Relaxed structures from a DFT study of an adlayer of acac on Al/Co-terminated CoAl(110)

They can include metastable forms and reference structures, such as a clean host or a free molecule. Learned potentials proposed many of the starting structures, and made any amorphous part.

A slab (Al56C20Co56H28O8), relaxed in rev-vdW-DF2 with the first 56 atoms held:
168
Lattice="13.9062 0 0 -4.6354 11.472 0 0 0 27.5" pbc="T T F"
Al 0 0 6
Al 6.953 0 6
Co 4.635 0.819 6
Co 11.589 0.819 6
Al 2.318 1.639 6
Al 9.271 1.639 6
Co 0 2.458 6
Co 6.953 2.458 6
Al 4.635 3.278 6
Al 11.589 3.278 6
Co 2.318 4.097 6
Co 9.271 4.097 6
Al 0 4.917 6
Al 6.953 4.917 6
Co -2.318 5.736 6
Co 4.635 5.736 6
Al 2.318 6.555 6
Al 9.271 6.555 6
Co 0 7.375 6
Co 6.953 7.375 6
Al -2.318 8.194 6
Al 4.635 8.194 6
Co 2.318 9.014 6
Co 9.271 9.014 6
Al 0 9.833 6
Al 6.953 9.833 6
Co -2.318 10.653 6
Co 4.635 10.653 6
Al 3.477 0 8.007
Al 10.43 0 8.007
Co 1.159 0.819 8.007
Co 8.112 0.819 8.007
Al 5.794 1.639 8.007
Al 12.747 1.639 8.007
Co 3.477 2.458 8.007
Co 10.43 2.458 8.007
Al 1.159 3.278 8.007
Al 8.112 3.278 8.007
Co -1.159 4.097 8.007
Co 5.794 4.097 8.007
Al 3.477 4.917 8.007
Al 10.43 4.917 8.007
Co 1.159 5.736 8.007
Co 8.112 5.736 8.007
Al -1.159 6.555 8.007
Al 5.794 6.555 8.007
Co 3.477 7.375 8.007
Co 10.43 7.375 8.007
Al 1.159 8.194 8.007
Al 8.112 8.194 8.007
Co -1.159 9.014 8.007
Co 5.794 9.014 8.007
Al -3.477 9.833 8.007
Al 3.477 9.833 8.007
Co 1.159 10.653 8.007
Co 8.112 10.653 8.007
Al 6.952 0 9.974
Al 13.9 -0.001 9.972
Co 11.559 0.847 10.04
Al 9.264 1.632 10.02
Al 2.344 1.669 10.039
Co 0.018 2.429 10.032
Co 6.959 2.446 9.97
Al 4.624 3.283 10.013
Al 11.586 3.277 9.966
Co 2.318 4.102 10.012
Co 9.288 4.072 9.993
Al -0.004 4.926 9.987
Al 6.95 4.91 9.965
Co 4.635 5.745 10.043
Co -2.333 5.773 10.015
Al 9.255 6.545 9.987
Al 2.317 6.56 9.984
Co -0.02 7.383 10.034
Co 6.929 7.394 10.044
Al -2.298 8.218 10.02
Al 4.635 8.188 10.015
Co 2.33 9.015 9.977
Co 9.291 8.979 10.029
Al -0.009 9.838 10.013
Al 6.952 9.828 9.971
Co 4.606 0.822 10.051
Co 4.651 10.646 10.058
Co -2.315 10.678 10.055
Co -1.224 4.098 11.824
Co 8.093 10.651 11.802
Co 8.001 0.905 11.899
Co 5.823 4.121 11.883
Co 1.202 5.728 11.899
Co 8.092 5.684 11.854
Co 3.397 7.451 11.908
Co 1.209 10.659 11.88
Co 1.237 0.802 11.988
Al 5.77 1.698 12.013
Co 10.391 2.572 12.002
Co 10.517 7.349 11.988
Al 1.162 8.234 12.004
Co -1.143 8.974 12.046
Co 5.768 9.083 11.992
Al 12.758 1.603 12.107
Co 3.451 2.502 12.121
Al 8.084 3.31 12.099
Al 1.117 3.371 12.081
Al 3.487 4.927 12.111
Al 10.384 4.953 12.055
Al 8.157 8.155 12.107
Al -3.501 9.898 12.07
Al 3.468 9.859 12.104
Al 10.414 0.008 12.176
Al -1.139 6.437 12.177
Al 5.831 6.509 12.222
Al -1.122 11.378 12.236
O 0.367 2.04 13.348
O 6.658 7.928 13.345
O 11.241 1.397 13.36
O 9.755 8.593 13.392
O 4.347 6.491 13.463
O 4.305 11.464 13.467
O -0.413 6.794 13.84
O 4.12 0.347 13.935
C 1.463 1.295 13.883
C -3.046 7.847 13.873
C -1.859 8.738 13.944
C 3.951 1.716 14.048
C 2.618 2.225 13.985
C -0.541 8.173 13.97
C 5.903 8.914 14.05
C 10.524 2.386 14.078
H 12.231 3.742 14.198
H 7.608 10.255 14.153
C 8.669 0.756 14.572
H 2.417 3.142 14.565
C 4.139 7.198 14.627
H 1.514 8.586 14.609
H -1.992 9.647 14.55
H 5.982 2.248 14.668
C 9.392 1.879 14.839
C 11.431 3.325 14.838
C 6.8 9.872 14.804
H 6.679 0.017 14.852
H 9.64 6.369 14.868
C 4.834 8.337 14.873
C 0.474 8.797 14.903
H -4.377 11.268 14.884
C 4.936 2.399 14.972
H 4.753 3.482 15.001
H 2.214 6.335 14.999
H 0.332 9.885 14.953
C 1.094 0.479 15.093
C 10.535 6.98 15.058
H 10.848 4.165 15.24
H 6.229 10.735 15.178
H -2.514 6.33 15.28
C 7.594 0.198 15.441
H -2.671 11.369 15.425
C 3.151 6.556 15.54
H 9.097 2.469 15.71
H 11.903 2.794 15.687
H 7.262 9.361 15.671
H 4.608 8.864 15.804
H 0.804 1.155 15.92
H 3.552 5.596 15.908
H 10.352 7.62 15.943
H 0.319 8.358 15.907
H 3.273 10.696 15.851
H 4.813 1.978 15.988
H 7.36 0.872 16.274
H 2.927 7.195 16.404

A slab (Al56C20Co56H28O8), relaxed in rev-vdW-DF2 with the first 56 atoms held:
168
Lattice="13.9062 0 0 -4.6354 11.472 0 0 0 27.5" pbc="T T F"
Al 0 0 6
Al 6.953 0 6
Co 4.635 0.819 6
Co 11.589 0.819 6
Al 2.318 1.639 6
Al 9.271 1.639 6
Co 0 2.458 6
Co 6.953 2.458 6
Al 4.635 3.278 6
Al 11.589 3.278 6
Co 2.318 4.097 6
Co 9.271 4.097 6
Al 0 4.917 6
Al 6.953 4.917 6
Co -2.318 5.736 6
Co 4.635 5.736 6
Al 2.318 6.555 6
Al 9.271 6.555 6
Co 0 7.375 6
Co 6.953 7.375 6
Al -2.318 8.194 6
Al 4.635 8.194 6
Co 2.318 9.014 6
Co 9.271 9.014 6
Al 0 9.833 6
Al 6.953 9.833 6
Co -2.318 10.653 6
Co 4.635 10.653 6
Al 3.477 0 8.007
Al 10.43 0 8.007
Co 1.159 0.819 8.007
Co 8.112 0.819 8.007
Al 5.794 1.639 8.007
Al 12.747 1.639 8.007
Co 3.477 2.458 8.007
Co 10.43 2.458 8.007
Al 1.159 3.278 8.007
Al 8.112 3.278 8.007
Co -1.159 4.097 8.007
Co 5.794 4.097 8.007
Al 3.477 4.917 8.007
Al 10.43 4.917 8.007
Co 1.159 5.736 8.007
Co 8.112 5.736 8.007
Al -1.159 6.555 8.007
Al 5.794 6.555 8.007
Co 3.477 7.375 8.007
Co 10.43 7.375 8.007
Al 1.159 8.194 8.007
Al 8.112 8.194 8.007
Co -1.159 9.014 8.007
Co 5.794 9.014 8.007
Al -3.477 9.833 8.007
Al 3.477 9.833 8.007
Co 1.159 10.653 8.007
Co 8.112 10.653 8.007
Al 6.937 0.007 9.967
Co 4.593 0.826 10.041
Co 11.564 0.835 10.042
Al 9.267 1.628 10.01
Al 2.342 1.675 10.026
Co 0.026 2.431 10.022
Co 6.96 2.45 9.968
Al 4.619 3.284 9.993
Al 11.595 3.275 9.96
Co 2.329 4.12 10.015
Co 9.296 4.068 9.985
Al 0.012 4.935 9.983
Al 6.961 4.923 9.968
Co -2.321 5.757 9.979
Al 2.332 6.588 10.019
Al 9.263 6.55 9.973
Co -0.025 7.389 10.038
Al -2.316 8.205 10.022
Al 4.608 8.17 10.043
Co 2.312 9.027 9.976
Co 9.277 8.989 10.016
Al -0.038 9.841 10.009
Al 6.957 9.835 9.989
Co 4.645 10.64 10.05
Al 9.252 11.466 9.991
Co 4.641 5.748 10.066
Co 6.941 7.411 10.069
Co -2.348 10.67 10.07
Co 5.86 4.016 11.848
Co -1.196 4.107 11.812
Co 7.997 0.916 11.888
Co 1.226 5.749 11.908
Co 8.144 5.687 11.853
Co 1.163 10.657 11.872
Co 8.04 10.709 11.875
Co 1.237 0.815 11.954
Al 5.756 1.648 12.012
Co 10.397 2.558 11.991
Al 10.426 4.93 12.032
Co 10.493 7.292 11.981
Al 1.098 8.251 12.022
Co 5.73 9.078 11.959
Al 12.752 1.646 12.082
Co 3.468 2.537 12.088
Al 8.116 3.313 12.083
Al 1.14 3.381 12.068
Al 3.537 4.965 12.139
Co 3.336 7.553 12.138
Co -1.217 9.005 12.062
Al 3.408 9.919 12.054
Al 10.386 0.011 12.179
Al -1.138 6.438 12.171
Al 5.878 6.421 12.197
Al -3.509 9.839 12.15
Al -1.151 11.399 12.224
Al 8.19 8.11 12.253
O 8.85 9.579 13.137
O 0.379 2.026 13.318
O 6.488 7.843 13.346
O 11.24 1.392 13.363
O 4.278 11.463 13.465
O 4.696 5.787 13.601
C 10.729 7.642 13.721
O -0.446 6.895 13.819
O 4.17 0.411 13.886
C 1.486 1.295 13.854
C 3.745 6.795 13.941
C -0.73 8.255 13.927
C -2.136 8.658 13.899
C 5.54 8.724 13.897
C 3.973 1.782 14.002
C 2.624 2.253 13.95
C 4.173 8.172 13.982
C 10.512 2.39 14.061
H 12.237 3.717 14.193
C 8.633 0.777 14.555
H 5.989 2.337 14.639
H 2.407 3.151 14.552
H 2.217 5.409 14.625
H 3.521 8.813 14.59
H -2.369 9.479 14.596
H 1.21 8.9 14.68
H 6.641 0.025 14.83
C 9.367 1.895 14.815
C 11.402 3.352 14.817
H 9.218 6.492 14.787
H 7.087 9.919 14.786
C 4.939 2.48 14.933
C 0.143 8.962 14.944
H -4.327 11.248 14.858
H 4.746 3.562 14.959
C 2.768 6.296 14.978
C 10.045 7.191 14.975
C 6.099 9.516 15.048
H -0.122 10.024 15.024
C 1.127 0.479 15.067
H 10.822 4.227 15.144
H 2.018 7.053 15.23
H 5.438 10.341 15.337
C 7.545 0.242 15.425
H -2.623 11.396 15.408
H 9.667 8.066 15.538
H 10.793 6.702 15.629
H 9.066 2.498 15.675
H 11.822 2.859 15.714
H 0.82 1.157 15.886
H 4.812 2.061 15.95
H 3.326 6.023 15.893
H 0.009 8.466 15.923
H 6.21 8.848 15.924
H 3.229 10.768 15.897
H 7.287 0.95 16.223

A slab (Al56C20Co56H28O8), relaxed in rev-vdW-DF2 with the first 56 atoms held:
168
Lattice="13.9062 0 0 -4.6354 11.472 0 0 0 27.5" pbc="T T F"
Al 0 0 6
Al 6.953 0 6
Co 4.635 0.819 6
Co 11.589 0.819 6
Al 2.318 1.639 6
Al 9.271 1.639 6
Co 0 2.458 6
Co 6.953 2.458 6
Al 4.635 3.278 6
Al 11.589 3.278 6
Co 2.318 4.097 6
Co 9.271 4.097 6
Al 0 4.917 6
Al 6.953 4.917 6
Co -2.318 5.736 6
Co 4.635 5.736 6
Al 2.318 6.555 6
Al 9.271 6.555 6
Co 0 7.375 6
Co 6.953 7.375 6
Al -2.318 8.194 6
Al 4.635 8.194 6
Co 2.318 9.014 6
Co 9.271 9.014 6
Al 0 9.833 6
Al 6.953 9.833 6
Co -2.318 10.653 6
Co 4.635 10.653 6
Al 3.477 0 8.007
Al 10.43 0 8.007
Co 1.159 0.819 8.007
Co 8.112 0.819 8.007
Al 5.794 1.639 8.007
Al 12.747 1.639 8.007
Co 3.477 2.458 8.007
Co 10.43 2.458 8.007
Al 1.159 3.278 8.007
Al 8.112 3.278 8.007
Co -1.159 4.097 8.007
Co 5.794 4.097 8.007
Al 3.477 4.917 8.007
Al 10.43 4.917 8.007
Co 1.159 5.736 8.007
Co 8.112 5.736 8.007
Al -1.159 6.555 8.007
Al 5.794 6.555 8.007
Co 3.477 7.375 8.007
Co 10.43 7.375 8.007
Al 1.159 8.194 8.007
Al 8.112 8.194 8.007
Co -1.159 9.014 8.007
Co 5.794 9.014 8.007
Al -3.477 9.833 8.007
Al 3.477 9.833 8.007
Co 1.159 10.653 8.007
Co 8.112 10.653 8.007
Al 6.953 -0.001 9.973
Co 11.56 0.846 10.04
Al 9.265 1.631 10.019
Al 2.344 1.668 10.04
Co 0.018 2.428 10.032
Co 6.959 2.446 9.97
Al 4.625 3.282 10.013
Al 11.585 3.276 9.966
Co 2.318 4.101 10.013
Co 9.288 4.071 9.993
Al -0.004 4.925 9.988
Al 6.95 4.91 9.965
Co 4.636 5.744 10.043
Co 11.573 5.771 10.014
Al 9.256 6.544 9.987
Al 2.318 6.559 9.985
Co -0.019 7.382 10.033
Co 6.93 7.393 10.043
Al -2.297 8.217 10.02
Al 4.636 8.187 10.015
Co 2.332 9.014 9.978
Co 9.292 8.978 10.028
Al -0.008 9.836 10.012
Al 6.953 9.827 9.971
Al 9.266 11.47 9.972
Co 4.606 0.821 10.05
Co 4.651 10.644 10.058
Co -2.314 10.677 10.055
Co -1.224 4.093 11.823
Co 8.097 10.65 11.802
Co 8 0.904 11.895
Co 5.822 4.12 11.883
Co 1.202 5.725 11.901
Co 8.094 5.681 11.854
Co 3.4 7.451 11.91
Co 1.211 10.658 11.879
Co 1.238 0.8 11.989
Al 5.77 1.697 12.012
Co 10.387 2.566 12.005
Co 10.519 7.347 11.986
Al 1.165 8.233 12.004
Co -1.139 8.97 12.046
Co 5.774 9.08 11.989
Al 12.757 1.602 12.111
Co 3.452 2.498 12.121
Al 8.084 3.308 12.1
Al 1.117 3.368 12.082
Al 3.487 4.924 12.11
Al 10.386 4.95 12.056
Al 8.162 8.153 12.103
Al -3.499 9.895 12.071
Al 3.472 9.859 12.11
Al 10.416 0.004 12.168
Al -1.14 6.433 12.172
Al 5.832 6.507 12.223
Al -1.121 11.375 12.236
O 6.669 7.928 13.341
O 11.231 1.387 13.362
O 0.368 2.038 13.351
O 9.762 8.589 13.394
O 4.355 6.499 13.468
O 4.296 11.442 13.454
O -0.408 6.784 13.833
O 4.121 0.341 13.935
C 1.465 1.292 13.885
C -3.04 7.842 13.872
C -1.851 8.731 13.945
C 3.953 1.71 14.049
C 2.62 2.221 13.986
C -0.534 8.162 13.968
C 5.919 8.917 14.046
C 10.505 2.366 14.084
H 7.624 10.261 14.136
H 12.206 3.725 14.224
C 8.653 0.725 14.565
H 2.421 3.138 14.566
C 4.158 7.204 14.633
H 1.522 8.569 14.607
H -1.982 9.637 14.553
H 5.985 2.233 14.672
C 9.372 1.848 14.839
C 6.82 9.877 14.793
H 2.025 11.461 14.836
C 11.402 3.306 14.855
H 9.643 6.367 14.866
C 4.855 8.343 14.877
C 0.482 8.78 14.903
H -4.373 11.262 14.885
C 4.939 2.39 14.973
H 4.761 3.474 15
H 2.239 6.332 15.019
H 0.341 9.868 14.958
C 1.097 0.474 15.093
C 10.543 6.971 15.055
H 6.25 10.74 15.17
H 10.813 4.142 15.254
H -2.509 6.313 15.267
C 7.577 0.157 15.426
H -2.667 11.364 15.424
C 3.178 6.56 15.554
H 9.073 2.431 15.713
H 11.866 2.773 15.707
H 7.289 9.368 15.657
H 4.639 8.868 15.81
H 3.254 10.647 15.82
H 0.807 1.149 15.922
H 3.585 5.602 15.923
H 10.37 7.607 15.944
H 0.328 8.336 15.905
H 4.812 1.971 15.99
H 7.347 0.82 16.27
H 2.955 7.199 16.418

A slab (Al56C25Co56H35O10), relaxed in rev-vdW-DF2 with the first 56 atoms held:
182
Lattice="13.9062 0 0 -4.6354 11.472 0 0 0 27.5" pbc="T T F"
Al 0 0 6
Al 6.953 0 6
Co 4.635 0.819 6
Co 11.589 0.819 6
Al 2.318 1.639 6
Al 9.271 1.639 6
Co 0 2.458 6
Co 6.953 2.458 6
Al 4.635 3.278 6
Al 11.589 3.278 6
Co 2.318 4.097 6
Co 9.271 4.097 6
Al 0 4.917 6
Al 6.953 4.917 6
Co -2.318 5.736 6
Co 4.635 5.736 6
Al 2.318 6.555 6
Al 9.271 6.555 6
Co 0 7.375 6
Co 6.953 7.375 6
Al -2.318 8.194 6
Al 4.635 8.194 6
Co 2.318 9.014 6
Co 9.271 9.014 6
Al 0 9.833 6
Al 6.953 9.833 6
Co -2.318 10.653 6
Co 4.635 10.653 6
Al 3.477 0 8.007
Al 10.43 0 8.007
Co 1.159 0.819 8.007
Co 8.112 0.819 8.007
Al 5.794 1.639 8.007
Al 12.747 1.639 8.007
Co 3.477 2.458 8.007
Co 10.43 2.458 8.007
Al 1.159 3.278 8.007
Al 8.112 3.278 8.007
Co -1.159 4.097 8.007
Co 5.794 4.097 8.007
Al 3.477 4.917 8.007
Al 10.43 4.917 8.007
Co 1.159 5.736 8.007
Co 8.112 5.736 8.007
Al -1.159 6.555 8.007
Al 5.794 6.555 8.007
Co 3.477 7.375 8.007
Co 10.43 7.375 8.007
Al 1.159 8.194 8.007
Al 8.112 8.194 8.007
Co -1.159 9.014 8.007
Co 5.794 9.014 8.007
Al -3.477 9.833 8.007
Al 3.477 9.833 8.007
Co 1.159 10.653 8.007
Co 8.112 10.653 8.007
Al 9.262 1.638 9.946
Al 0.014 0.018 9.978
Co 11.602 0.817 9.993
Co -0.015 2.479 10.02
Al 4.653 3.255 10.044
Al 11.582 3.285 10.001
Co 2.326 4.113 9.972
Co 9.265 4.082 10.043
Al 0.016 4.928 10.009
Al 6.932 4.887 9.991
Co 4.632 5.745 9.981
Co 11.586 5.711 10.044
Al 9.251 6.529 9.986
Al 2.322 6.574 10.004
Co -0.002 7.38 10.006
Co 6.945 7.392 10.034
Al -2.338 8.19 9.961
Al 4.651 8.183 10.028
Co 9.284 9.001 10.049
Al -0.008 9.839 9.966
Al 6.974 9.811 10.001
Co 4.677 10.614 9.989
Al 2.332 11.455 9.972
Co 4.653 0.805 10.075
Al 2.333 1.649 10.055
Co 6.951 2.437 10.06
Co 2.335 8.976 10.055
Co -2.328 10.682 10.073
Co 8.23 0.696 11.835
Co 10.424 2.34 11.838
Co -1.154 8.924 11.796
Co 1.26 5.711 11.944
Co 8.056 5.674 11.857
Co 10.47 7.258 11.925
Co 1.201 10.533 11.86
Co 8.193 10.643 11.928
Co 1.126 0.76 11.958
Al 1.199 3.29 12.023
Co -1.089 4.02 12
Al 3.505 4.946 11.978
Al -1.179 6.513 12.047
Al 5.782 6.529 12.038
Al 3.586 9.8 12.016
Al 5.862 11.461 11.997
Al 5.888 1.447 12.147
Al 12.732 1.689 12.089
Co 3.43 2.583 12.059
Co 5.763 4.178 12.06
Co 3.476 7.353 12.106
Al 8.16 8.129 12.122
Co 5.875 9.032 12.08
Al 3.481 0.026 12.218
Al 8.064 3.221 12.181
Al 10.395 4.866 12.16
Al 1.011 8.134 12.162
Al -3.439 9.806 12.182
O 9.727 8.395 13.314
O 9.733 3.48 13.426
O -1.93 5.073 13.412
O 6.961 2.268 13.538
O -1.938 9.864 13.486
O 4.676 0.795 13.58
O -0.233 1.026 13.59
O 1.28 6.892 13.604
O 7.032 8.411 13.635
O 1.135 9.48 13.571
C 7.239 10.872 13.687
C 3.932 2.005 13.847
C 4.703 3.254 13.824
C 6.16 3.451 13.828
C 8.681 11.153 13.828
C 2.638 6.993 13.883
C 3.195 8.38 13.928
H 11.27 0.267 14.039
C 10.447 7.389 13.991
C -1.321 3.997 14.075
C 6.56 9.605 14.061
H 8.665 6.168 14.164
C 2.315 9.504 14.158
H 4.214 4.024 14.423
C 10.37 2.824 14.466
H 0.475 5.134 14.484
H 4.13 8.443 14.477
H 9.016 1.175 14.6
C -1.714 9.093 14.611
C 11.677 3.067 14.736
H 2.23 1.055 14.801
C 9.529 6.48 14.78
C -2.346 7.905 14.781
H 7.776 4.4 14.918
H 2.696 5.095 14.917
C 2.985 1.824 15.01
C 6.705 4.192 15.029
C -0.161 4.384 14.958
H -3.466 10.737 15.043
H 1.974 11.445 14.992
H 10.066 5.584 15.121
C 3.041 6.129 15.057
C 9.352 10.635 15.079
H 2.453 2.762 15.22
H 0.429 3.486 15.194
H 6.189 5.154 15.159
H 4.13 6.138 15.205
H -0.211 10.484 15.245
C 2.529 10.526 15.227
C 9.518 1.898 15.265
H 9.101 9.587 15.282
H 3.589 10.762 15.349
H 12.124 2.483 15.544
C 6.014 9.546 15.467
H 9.142 7.008 15.673
H -2.074 7.32 15.664
H 5.45 8.628 15.678
C -0.873 9.728 15.674
H 5.41 10.424 15.719
H 8.72 2.439 15.797
H 3.554 1.534 15.915
H 6.559 3.586 15.945
H -0.543 4.797 15.913
H 8.989 11.254 15.921
H 10.133 1.364 16.004
H 2.558 6.515 15.974
H -0.28 8.968 16.204
H 6.883 9.548 16.152
H 2.161 10.127 16.192
H -1.522 10.226 16.417

A slab (Al56C25Co56H35O10), relaxed in rev-vdW-DF2 with the first 56 atoms held:
182
Lattice="13.9062 0 0 -4.6354 11.472 0 0 0 27.5" pbc="T T F"
Al 0 0 6
Al 6.953 0 6
Co 4.635 0.819 6
Co 11.589 0.819 6
Al 2.318 1.639 6
Al 9.271 1.639 6
Co 0 2.458 6
Co 6.953 2.458 6
Al 4.635 3.278 6
Al 11.589 3.278 6
Co 2.318 4.097 6
Co 9.271 4.097 6
Al 0 4.917 6
Al 6.953 4.917 6
Co -2.318 5.736 6
Co 4.635 5.736 6
Al 2.318 6.555 6
Al 9.271 6.555 6
Co 0 7.375 6
Co 6.953 7.375 6
Al -2.318 8.194 6
Al 4.635 8.194 6
Co 2.318 9.014 6
Co 9.271 9.014 6
Al 0 9.833 6
Al 6.953 9.833 6
Co -2.318 10.653 6
Co 4.635 10.653 6
Al 3.477 0 8.007
Al 10.43 0 8.007
Co 1.159 0.819 8.007
Co 8.112 0.819 8.007
Al 5.794 1.639 8.007
Al 12.747 1.639 8.007
Co 3.477 2.458 8.007
Co 10.43 2.458 8.007
Al 1.159 3.278 8.007
Al 8.112 3.278 8.007
Co -1.159 4.097 8.007
Co 5.794 4.097 8.007
Al 3.477 4.917 8.007
Al 10.43 4.917 8.007
Co 1.159 5.736 8.007
Co 8.112 5.736 8.007
Al -1.159 6.555 8.007
Al 5.794 6.555 8.007
Co 3.477 7.375 8.007
Co 10.43 7.375 8.007
Al 1.159 8.194 8.007
Al 8.112 8.194 8.007
Co -1.159 9.014 8.007
Co 5.794 9.014 8.007
Al -3.477 9.833 8.007
Al 3.477 9.833 8.007
Co 1.159 10.653 8.007
Co 8.112 10.653 8.007
Al 9.262 1.641 9.942
Al 0.016 0.016 9.98
Co 11.602 0.818 9.991
Co -0.019 2.477 10.018
Al 4.652 3.257 10.043
Al 11.579 3.285 10
Co 2.325 4.108 9.966
Co 9.263 4.084 10.042
Al 0.015 4.927 10.007
Al 6.931 4.89 9.991
Co 4.629 5.75 9.982
Co 11.584 5.711 10.042
Al 9.251 6.531 9.985
Al 2.319 6.569 10
Co -0.008 7.384 10.005
Co 6.947 7.394 10.035
Al -2.339 8.193 9.955
Al 4.654 8.182 10.019
Co 2.329 8.976 10.037
Al 0.021 9.85 10.009
Al 6.976 9.813 9.998
Co 4.681 10.614 9.98
Al 2.324 11.449 9.98
Co 4.655 0.798 10.091
Al 2.331 1.648 10.052
Co 6.946 2.438 10.061
Co 9.285 9.002 10.05
Co -2.316 10.684 10.078
Co 8.228 0.708 11.817
Co 10.419 2.345 11.838
Co -1.181 8.914 11.798
Co 1.265 5.695 11.938
Co 8.057 5.677 11.857
Co 10.471 7.263 11.925
Co 8.184 10.647 11.929
Co 1.118 0.767 11.959
Co 3.421 2.592 12.049
Al 1.193 3.287 12.019
Co -1.091 4.017 11.997
Al 3.504 4.949 11.976
Al -1.186 6.498 12.048
Al 5.781 6.535 12.04
Al 3.607 9.79 11.985
Co 1.362 10.537 12.044
Al 5.857 11.469 11.99
Al 12.725 1.689 12.093
Co 5.761 4.188 12.058
Co 3.487 7.36 12.077
Al 0.989 8.09 12.128
Al 8.159 8.133 12.125
Co 5.882 9.04 12.074
Al 3.475 0.041 12.208
Al 5.896 1.471 12.152
Al 8.064 3.222 12.191
Al 10.394 4.867 12.157
Al -3.452 9.819 12.182
O 9.724 8.398 13.311
O 9.743 3.496 13.433
O -1.919 5.084 13.408
O 0.923 9.406 13.544
O -1.942 9.865 13.478
O 4.651 0.815 13.558
O -0.247 1.024 13.596
O 6.938 2.307 13.557
O 1.311 6.888 13.587
O 7.029 8.417 13.639
C 7.221 10.877 13.689
C 3.907 2.03 13.84
C 4.678 3.279 13.825
C 6.134 3.484 13.838
C 3.144 8.485 13.775
C 2.217 9.696 13.839
C 8.661 11.153 13.834
C 2.645 7.117 13.906
H 11.249 0.272 14.035
C 10.448 7.395 13.99
C 6.534 9.61 14.044
C -1.306 4.009 14.072
H 8.671 6.165 14.16
H 4.178 4.05 14.416
H 4.046 8.65 14.36
C 10.379 2.854 14.481
H 0.514 5.123 14.465
H 8.988 1.246 14.633
C -1.734 9.115 14.622
C 11.689 3.089 14.744
H 2.209 1.073 14.796
C 9.532 6.482 14.777
C -2.354 7.921 14.789
C -0.142 4.396 14.95
H 7.742 4.445 14.926
H 6.385 0.006 14.958
C 2.965 1.842 15.005
C 6.671 4.235 15.036
H 2.804 5.253 14.983
C 2.418 10.61 15.021
H 10.072 5.589 15.121
C 3.103 6.306 15.093
C 9.327 10.63 15.086
H -3.49 10.723 15.051
H 3.45 10.971 15.052
H 2.435 2.78 15.219
H 0.429 3.492 15.208
H 6.151 5.194 15.161
H 4.192 6.365 15.225
C 9.52 1.949 15.294
H 9.065 9.585 15.289
H -0.301 10.566 15.284
C 5.916 9.547 15.42
H 12.134 2.511 15.557
H 5.403 8.594 15.607
H 5.236 10.382 15.619
H 9.14 7.01 15.668
H -2.095 7.349 15.683
C -0.924 9.769 15.697
H 8.745 2.51 15.839
H 3.536 1.551 15.908
H -0.52 4.837 15.893
H 8.969 11.253 15.927
H 10.13 1.394 16.02
H 6.527 3.632 15.954
H 2.614 6.691 16.008
H 2.217 10.056 15.957
H -0.288 9.028 16.204
H 6.741 9.616 16.155
H -1.594 10.211 16.456
